Relaxed structures from a DFT study of the etch step (*Si)2(*SiH)Si(OH) + HF(g) + H2O(g) → (*Si)2(*SiH)SiF + H2O(g) + H2O(g) (HF replacing OH, with H2O as the proton's relay) on Si(100)-(2×1), with one OH and one H on each dimer, and every OH on the same side of the row

They can include metastable forms and reference structures, such as a clean host or a free molecule. Learned potentials proposed many of the starting structures, and made any amorphous part.

A slab (FH27O5Si56), relaxed in r2SCAN+rVV10 with the first 32 atoms held:
89
Lattice="10.8715 0 0 0 10.8715 0 0 0 27.5" pbc="T T F"
H 0.806 0.806 6.005
H 6.239 0.804 6
H 1.912 1.912 6.005
H 7.35 1.914 6
H 3.524 3.524 6.005
H 8.957 3.522 6
H 4.63 4.63 6.005
H 10.068 4.632 6
H 0.804 6.239 6
H 6.242 6.242 6.005
H 7.348 7.348 6.005
H 1.914 7.35 6
H 3.522 8.957 6
H 8.959 8.959 6.005
H 4.632 10.068 6
H 10.066 10.066 6.005
Si 0 0 6.928
Si 5.436 0 6.928
Si 2.718 2.718 6.928
Si 8.154 2.718 6.928
Si 0 5.436 6.928
Si 5.436 5.436 6.928
Si 2.718 8.154 6.928
Si 8.154 8.154 6.928
Si 4.077 1.359 8.287
Si 9.513 1.359 8.287
Si 1.359 4.077 8.287
Si 6.795 4.077 8.287
Si 4.077 6.795 8.287
Si 9.513 6.795 8.287
Si 1.359 9.513 8.287
Si 6.795 9.513 8.287
Si 8.13 0.024 9.643
Si 5.451 2.703 9.645
Si 10.849 2.741 9.645
Si 8.176 5.412 9.641
Si 2.696 5.458 9.646
Si 0.028 8.127 9.64
Si 5.413 8.176 9.643
Si 2.738 10.851 9.643
Si 1.358 1.36 10.924
Si 4.07 4.08 10.936
Si 6.793 6.79 10.917
Si 9.52 9.511 10.908
Si 6.792 1.367 11.074
Si 9.514 4.08 11.08
Si 1.361 6.792 11.085
Si 4.072 9.511 11.078
Si 8.177 8.136 12.219
Si 0.011 10.854 12.235
Si 2.715 2.71 12.256
Si 5.443 5.435 12.252
Si 5.432 0.005 12.463
Si 8.153 2.721 12.474
Si 0.009 5.426 12.486
Si 2.722 8.149 12.485
Si 9.581 1.279 13.7
Si 4.009 1.42 13.736
Si 6.729 4.146 13.738
Si 4.151 6.727 13.742
Si 9.45 6.859 13.727
Si 6.88 9.441 13.67
Si 1.296 9.577 13.734
Si 1.418 3.988 13.751
Si 2.208 0.505 14.944
Si 3.233 4.915 14.944
Si 7.657 5.943 14.949
Si 5.965 7.673 14.918
Si 10.362 8.664 14.932
Si 8.641 10.367 14.922
Si 0.463 2.189 14.973
Si 4.94 3.209 14.951
H 2.578 0.133 16.346
H 10.709 8.306 16.344
H 5.301 2.85 16.355
H 8.022 5.592 16.354
O 8.08 10.737 16.447
O 10.748 2.491 16.482
O 2.834 5.326 16.518
O 5.505 8.2 16.451
O 2.808 7.935 16.612
H 2.736 6.3 16.688
H 3.737 8.222 16.719
H 8.598 0.512 16.939
H 6.099 8.847 16.85
H 2.247 8.581 17.049
H 0.504 2.901 17.11
H 2.208 4.348 17.436
F 1.788 3.635 17.961

A slab (FH27O5Si56), relaxed in r2SCAN+rVV10 with the first 32 atoms held:
89
Lattice="10.8715 0 0 0 10.8715 0 0 0 27.5" pbc="T T F"
H 0.806 0.806 6.005
H 6.239 0.804 6
H 1.912 1.912 6.005
H 7.35 1.914 6
H 3.524 3.524 6.005
H 8.957 3.522 6
H 4.63 4.63 6.005
H 10.068 4.632 6
H 0.804 6.239 6
H 6.242 6.242 6.005
H 7.348 7.348 6.005
H 1.914 7.35 6
H 3.522 8.957 6
H 8.959 8.959 6.005
H 4.632 10.068 6
H 10.066 10.066 6.005
Si 0 0 6.928
Si 5.436 0 6.928
Si 2.718 2.718 6.928
Si 8.154 2.718 6.928
Si 0 5.436 6.928
Si 5.436 5.436 6.928
Si 2.718 8.154 6.928
Si 8.154 8.154 6.928
Si 4.077 1.359 8.287
Si 9.513 1.359 8.287
Si 1.359 4.077 8.287
Si 6.795 4.077 8.287
Si 4.077 6.795 8.287
Si 9.513 6.795 8.287
Si 1.359 9.513 8.287
Si 6.795 9.513 8.287
Si 8.13 0.024 9.64
Si 5.448 2.707 9.647
Si 10.85 2.741 9.644
Si 8.175 5.411 9.643
Si 2.696 5.457 9.647
Si 0.032 8.124 9.638
Si 5.412 8.176 9.643
Si 2.738 10.851 9.643
Si 1.36 1.362 10.924
Si 4.067 4.083 10.944
Si 6.787 6.788 10.92
Si 9.522 9.508 10.899
Si 6.79 1.368 11.069
Si 9.516 4.08 11.08
Si 1.365 6.79 11.088
Si 4.072 9.509 11.078
Si 8.183 8.131 12.208
Si 0.009 10.852 12.225
Si 2.713 2.711 12.264
Si 5.437 5.441 12.267
Si 5.43 0.009 12.46
Si 8.153 2.719 12.468
Si 0.013 5.424 12.488
Si 2.724 8.149 12.489
Si 6.888 9.444 13.648
Si 9.58 1.272 13.687
Si 4.007 1.418 13.741
Si 6.732 4.141 13.735
Si 9.457 6.862 13.722
Si 1.293 9.58 13.725
Si 1.412 3.983 13.766
Si 4.148 6.734 13.773
Si 4.942 3.212 14.947
Si 7.663 5.941 14.934
Si 5.99 7.686 14.911
Si 10.369 8.661 14.935
Si 8.645 10.361 14.912
Si 2.21 0.496 14.951
Si 0.454 2.17 14.973
Si 3.219 4.912 14.964
H 2.58 0.106 16.345
H 8.013 5.605 16.348
H 10.725 8.298 16.34
H 5.307 2.856 16.352
O 8.063 10.732 16.431
O 10.701 2.443 16.472
O 2.73 5.281 16.521
O 5.645 8.237 16.467
H 6.16 9.006 16.742
H 8.595 0.481 16.941
H 0.452 2.824 17.123
H 3.381 5.773 17.107
H 2.128 4.247 17.379
H 4.904 7.193 17.611
F 1.76 3.522 17.933
O 4.386 6.508 18.087
H 5.024 5.942 18.528

A slab (FH27O5Si56), relaxed in r2SCAN+rVV10 with the first 32 atoms held:
89
Lattice="10.8715 0 0 0 10.8715 0 0 0 27.5" pbc="T T F"
H 0.806 0.806 6.005
H 6.239 0.804 6
H 1.912 1.912 6.005
H 7.35 1.914 6
H 3.524 3.524 6.005
H 8.957 3.522 6
H 4.63 4.63 6.005
H 10.068 4.632 6
H 0.804 6.239 6
H 6.242 6.242 6.005
H 7.348 7.348 6.005
H 1.914 7.35 6
H 3.522 8.957 6
H 8.959 8.959 6.005
H 4.632 10.068 6
H 10.066 10.066 6.005
Si 0 0 6.928
Si 5.436 0 6.928
Si 2.718 2.718 6.928
Si 8.154 2.718 6.928
Si 0 5.436 6.928
Si 5.436 5.436 6.928
Si 2.718 8.154 6.928
Si 8.154 8.154 6.928
Si 4.077 1.359 8.287
Si 9.513 1.359 8.287
Si 1.359 4.077 8.287
Si 6.795 4.077 8.287
Si 4.077 6.795 8.287
Si 9.513 6.795 8.287
Si 1.359 9.513 8.287
Si 6.795 9.513 8.287
Si 8.133 0.024 9.642
Si 5.457 2.707 9.644
Si 10.848 2.739 9.643
Si 8.169 5.408 9.643
Si 2.696 5.461 9.645
Si 0.032 8.134 9.642
Si 5.411 8.173 9.643
Si 2.733 10.844 9.644
Si 1.35 1.352 10.924
Si 4.082 4.092 10.931
Si 6.779 6.781 10.922
Si 9.526 9.52 10.914
Si 6.799 1.369 11.071
Si 9.512 4.076 11.078
Si 1.367 6.801 11.085
Si 4.065 9.499 11.078
Si 2.733 2.701 12.219
Si 8.188 8.119 12.196
Si 10.865 0.003 12.268
Si 5.421 5.45 12.288
Si 5.435 10.868 12.44
Si 8.157 2.719 12.483
Si 0.01 5.432 12.465
Si 2.727 8.141 12.512
Si 6.88 9.421 13.621
Si 4.026 1.418 13.708
Si 1.45 4.002 13.681
Si 6.731 4.146 13.735
Si 9.456 6.856 13.72
Si 1.286 9.575 13.743
Si 9.565 1.295 13.768
Si 4.129 6.718 13.831
Si 2.207 0.531 14.905
Si 0.504 2.25 14.94
Si 4.954 3.19 14.94
Si 7.667 5.937 14.943
Si 5.992 7.681 14.925
Si 10.353 8.657 14.943
Si 8.611 10.327 14.914
Si 3.213 4.854 15.008
H 2.571 0.234 16.332
H 5.322 2.796 16.332
H 8.037 5.589 16.347
H 10.676 8.309 16.355
O 7.939 10.562 16.431
O 0.075 2.683 16.482
O 5.682 8.283 16.47
O 2.776 4.975 16.584
H 6.331 8.945 16.751
H 0.688 3.285 16.922
H 2.328 5.778 16.93
H 8.473 0.151 17.086
H 4.179 8.586 17.224
H 3.023 9.626 17.179
F 1.644 7.091 17.558
H 2.336 7.812 17.603
O 3.32 8.831 17.64

A slab (FH27O5Si56), relaxed in r2SCAN+rVV10 with the first 32 atoms held:
89
Lattice="10.8715 0 0 0 10.8715 0 0 0 27.5" pbc="T T F"
H 0.806 0.806 6.005
H 6.239 0.804 6
H 1.912 1.912 6.005
H 7.35 1.914 6
H 3.524 3.524 6.005
H 8.957 3.522 6
H 4.63 4.63 6.005
H 10.068 4.632 6
H 0.804 6.239 6
H 6.242 6.242 6.005
H 7.348 7.348 6.005
H 1.914 7.35 6
H 3.522 8.957 6
H 8.959 8.959 6.005
H 4.632 10.068 6
H 10.066 10.066 6.005
Si 0 0 6.928
Si 5.436 0 6.928
Si 2.718 2.718 6.928
Si 8.154 2.718 6.928
Si 0 5.436 6.928
Si 5.436 5.436 6.928
Si 2.718 8.154 6.928
Si 8.154 8.154 6.928
Si 4.077 1.359 8.287
Si 9.513 1.359 8.287
Si 1.359 4.077 8.287
Si 6.795 4.077 8.287
Si 4.077 6.795 8.287
Si 9.513 6.795 8.287
Si 1.359 9.513 8.287
Si 6.795 9.513 8.287
Si 8.133 0.024 9.641
Si 5.457 2.708 9.645
Si 10.849 2.738 9.645
Si 8.172 5.407 9.641
Si 2.697 5.46 9.646
Si 0.033 8.132 9.641
Si 5.409 8.176 9.643
Si 2.732 10.847 9.644
Si 1.35 1.353 10.929
Si 4.079 4.09 10.935
Si 6.782 6.781 10.914
Si 9.529 9.521 10.91
Si 6.798 1.369 11.072
Si 9.511 4.074 11.079
Si 1.369 6.798 11.086
Si 4.063 9.504 11.079
Si 2.733 2.7 12.23
Si 8.189 8.119 12.186
Si 5.427 5.452 12.28
Si 10.869 10.867 12.269
Si 5.427 0.006 12.444
Si 8.156 2.717 12.486
Si 0.011 5.428 12.467
Si 2.722 8.148 12.51
Si 6.882 9.427 13.605
Si 4.011 1.414 13.728
Si 1.444 3.994 13.696
Si 6.725 4.144 13.735
Si 9.456 6.857 13.71
Si 9.572 1.292 13.765
Si 4.14 6.734 13.81
Si 1.287 9.577 13.753
Si 4.941 3.199 14.947
Si 7.667 5.937 14.93
Si 6.006 7.691 14.914
Si 10.351 8.652 14.942
Si 8.612 10.325 14.904
Si 2.218 0.502 14.952
Si 0.513 2.225 14.954
Si 3.215 4.885 14.984
H 5.313 2.823 16.345
H 8.032 5.599 16.339
H 2.595 0.148 16.354
H 10.642 8.294 16.358
O 7.926 10.562 16.418
O 0.042 2.663 16.488
O 5.754 8.299 16.469
O 2.768 5.149 16.558
H 2.335 6.014 16.719
H 6.339 9.042 16.684
H 0.642 3.26 16.947
H 8.461 0.147 17.074
F 2.066 7.64 17.123
H 2.896 7.614 17.678
H 4.812 7.703 17.726
H 4.23 6.419 18.379
O 4.135 7.379 18.367

A slab (FH23O3Si56), relaxed in r2SCAN+rVV10 with the first 32 atoms held:
83
Lattice="10.8715 0 0 0 10.8715 0 0 0 27.5" pbc="T T F"
H 0.806 0.806 6.005
H 6.239 0.804 6
H 1.912 1.912 6.005
H 7.35 1.914 6
H 3.524 3.524 6.005
H 8.957 3.522 6
H 4.63 4.63 6.005
H 10.068 4.632 6
H 0.804 6.239 6
H 6.242 6.242 6.005
H 7.348 7.348 6.005
H 1.914 7.35 6
H 3.522 8.957 6
H 8.959 8.959 6.005
H 4.632 10.068 6
H 10.066 10.066 6.005
Si 0 0 6.928
Si 5.436 0 6.928
Si 2.718 2.718 6.928
Si 8.154 2.718 6.928
Si 0 5.436 6.928
Si 5.436 5.436 6.928
Si 2.718 8.154 6.928
Si 8.154 8.154 6.928
Si 4.077 1.359 8.287
Si 9.513 1.359 8.287
Si 1.359 4.077 8.287
Si 6.795 4.077 8.287
Si 4.077 6.795 8.287
Si 9.513 6.795 8.287
Si 1.359 9.513 8.287
Si 6.795 9.513 8.287
Si 8.131 0.023 9.642
Si 5.455 2.701 9.645
Si 10.849 2.741 9.643
Si 8.172 5.414 9.643
Si 2.696 5.458 9.645
Si 0.026 8.131 9.641
Si 5.412 8.176 9.643
Si 2.739 10.848 9.643
Si 1.357 1.357 10.919
Si 4.076 4.082 10.93
Si 6.788 6.792 10.923
Si 9.515 9.511 10.914
Si 6.794 1.363 11.076
Si 9.512 4.078 11.077
Si 1.363 6.795 11.082
Si 4.075 9.51 11.08
Si 2.726 2.703 12.24
Si 8.17 8.138 12.228
Si 0.007 10.859 12.238
Si 5.437 5.435 12.26
Si 8.156 2.718 12.476
Si 0.003 5.434 12.474
Si 2.723 8.149 12.486
Si 5.44 10.868 12.469
Si 9.581 1.279 13.715
Si 4.013 1.417 13.727
Si 1.422 3.992 13.715
Si 6.735 4.147 13.735
Si 9.448 6.86 13.728
Si 6.873 9.429 13.692
Si 1.293 9.578 13.729
Si 4.152 6.734 13.759
Si 2.219 0.499 14.941
Si 0.493 2.198 14.942
Si 4.949 3.203 14.942
Si 3.231 4.898 14.919
Si 7.657 5.942 14.949
Si 10.369 8.657 14.939
Si 8.643 10.358 14.933
Si 5.954 7.668 14.964
H 2.582 0.134 16.343
H 5.297 2.847 16.35
H 8.035 5.57 16.345
H 10.73 8.291 16.342
F 2.777 5.238 16.436
O 10.81 2.563 16.47
O 5.498 8.137 16.486
O 8.087 10.732 16.458
H 6.067 8.788 16.908
H 8.619 0.481 16.965
H 0.504 3.116 17.017

A slab (FH23O3Si56), relaxed in r2SCAN+rVV10 with the first 32 atoms held:
83
Lattice="10.8715 0 0 0 10.8715 0 0 0 27.5" pbc="T T F"
H 0.806 0.806 6.006
H 6.239 0.804 6
H 1.912 1.912 6.006
H 7.35 1.914 6
H 3.524 3.524 6.006
H 8.957 3.522 6
H 4.63 4.63 6.006
H 10.068 4.632 6
H 0.804 6.239 6
H 6.242 6.242 6.006
H 7.348 7.348 6.006
H 1.914 7.35 6
H 3.522 8.957 6
H 8.959 8.959 6.006
H 4.632 10.068 6
H 10.066 10.066 6.006
Si 0 0 6.928
Si 5.436 0 6.928
Si 2.718 2.718 6.928
Si 8.154 2.718 6.928
Si 0 5.436 6.928
Si 5.436 5.436 6.928
Si 2.718 8.154 6.928
Si 8.154 8.154 6.928
Si 4.077 1.359 8.287
Si 9.513 1.359 8.287
Si 1.359 4.077 8.287
Si 6.795 4.077 8.287
Si 4.077 6.795 8.287
Si 9.513 6.795 8.287
Si 1.359 9.513 8.287
Si 6.795 9.513 8.287
Si 8.131 0.024 9.643
Si 5.455 2.701 9.645
Si 10.849 2.741 9.643
Si 8.173 5.414 9.643
Si 2.696 5.459 9.645
Si 0.026 8.131 9.642
Si 5.413 8.176 9.644
Si 2.739 10.849 9.643
Si 1.356 1.357 10.921
Si 4.076 4.082 10.931
Si 6.789 6.791 10.923
Si 9.516 9.512 10.914
Si 6.795 1.364 11.076
Si 9.512 4.078 11.078
Si 1.363 6.795 11.082
Si 4.075 9.51 11.079
Si 2.726 2.704 12.241
Si 8.171 8.137 12.226
Si 0.006 10.86 12.24
Si 5.437 5.436 12.26
Si 8.157 2.719 12.477
Si 0.003 5.434 12.475
Si 2.723 8.149 12.487
Si 5.44 10.869 12.467
Si 9.58 1.279 13.719
Si 4.014 1.417 13.727
Si 1.422 3.992 13.717
Si 6.736 4.148 13.736
Si 9.449 6.859 13.728
Si 6.874 9.43 13.688
Si 1.293 9.578 13.73
Si 4.153 6.735 13.76
Si 2.22 0.498 14.941
Si 0.494 2.197 14.945
Si 4.95 3.203 14.941
Si 3.233 4.898 14.92
Si 7.656 5.944 14.949
Si 10.368 8.657 14.939
Si 8.641 10.355 14.932
Si 5.955 7.672 14.963
H 2.584 0.135 16.344
H 5.297 2.845 16.349
H 8.034 5.575 16.346
H 10.728 8.292 16.342
F 2.782 5.238 16.437
O 10.815 2.562 16.473
O 5.507 8.148 16.485
O 8.073 10.715 16.456
H 6.061 8.823 16.891
H 8.621 0.427 16.99
H 0.513 3.111 17.02

A slab (FH23O3Si56), relaxed in r2SCAN+rVV10 with the first 32 atoms held:
83
Lattice="10.8715 0 0 0 10.8715 0 0 0 27.5" pbc="T T F"
H 0.806 0.806 6.005
H 6.239 0.804 6
H 1.912 1.912 6.005
H 7.35 1.914 6
H 3.524 3.524 6.005
H 8.957 3.522 6
H 4.63 4.63 6.005
H 10.068 4.632 6
H 0.804 6.239 6
H 6.242 6.242 6.005
H 7.348 7.348 6.005
H 1.914 7.35 6
H 3.522 8.957 6
H 8.959 8.959 6.005
H 4.632 10.068 6
H 10.066 10.066 6.005
Si 0 0 6.928
Si 5.436 0 6.928
Si 2.718 2.718 6.928
Si 8.154 2.718 6.928
Si 0 5.436 6.928
Si 5.436 5.436 6.928
Si 2.718 8.154 6.928
Si 8.154 8.154 6.928
Si 4.077 1.359 8.287
Si 9.513 1.359 8.287
Si 1.359 4.077 8.287
Si 6.795 4.077 8.287
Si 4.077 6.795 8.287
Si 9.513 6.795 8.287
Si 1.359 9.513 8.287
Si 6.795 9.513 8.287
Si 8.131 0.024 9.642
Si 5.456 2.701 9.645
Si 10.848 2.74 9.643
Si 8.172 5.413 9.643
Si 2.696 5.459 9.645
Si 0.027 8.131 9.641
Si 5.412 8.175 9.643
Si 2.738 10.848 9.643
Si 1.355 1.356 10.921
Si 4.076 4.083 10.931
Si 6.788 6.79 10.923
Si 9.517 9.512 10.914
Si 6.795 1.364 11.076
Si 9.512 4.077 11.078
Si 1.363 6.796 11.082
Si 4.074 9.51 11.079
Si 2.727 2.703 12.239
Si 8.172 8.136 12.223
Si 0.006 10.86 12.243
Si 5.437 5.436 12.262
Si 8.157 2.718 12.479
Si 0.003 5.434 12.473
Si 2.724 8.149 12.488
Si 5.439 10.87 12.465
Si 9.58 1.278 13.723
Si 4.013 1.416 13.727
Si 1.424 3.992 13.713
Si 6.736 4.148 13.737
Si 9.448 6.858 13.726
Si 6.874 9.43 13.683
Si 1.293 9.578 13.732
Si 4.154 6.735 13.763
Si 2.219 0.499 14.944
Si 0.495 2.202 14.944
Si 4.949 3.201 14.941
Si 3.232 4.898 14.92
Si 7.657 5.945 14.95
Si 10.368 8.654 14.938
Si 8.639 10.35 14.932
Si 5.959 7.676 14.963
H 2.584 0.138 16.346
H 5.296 2.841 16.348
H 8.035 5.58 16.348
H 10.726 8.284 16.341
F 2.776 5.233 16.438
O 10.822 2.58 16.472
O 5.522 8.161 16.485
O 8.061 10.698 16.456
H 6.063 8.857 16.871
H 8.615 0.39 17.005
H 0.502 3.168 16.995
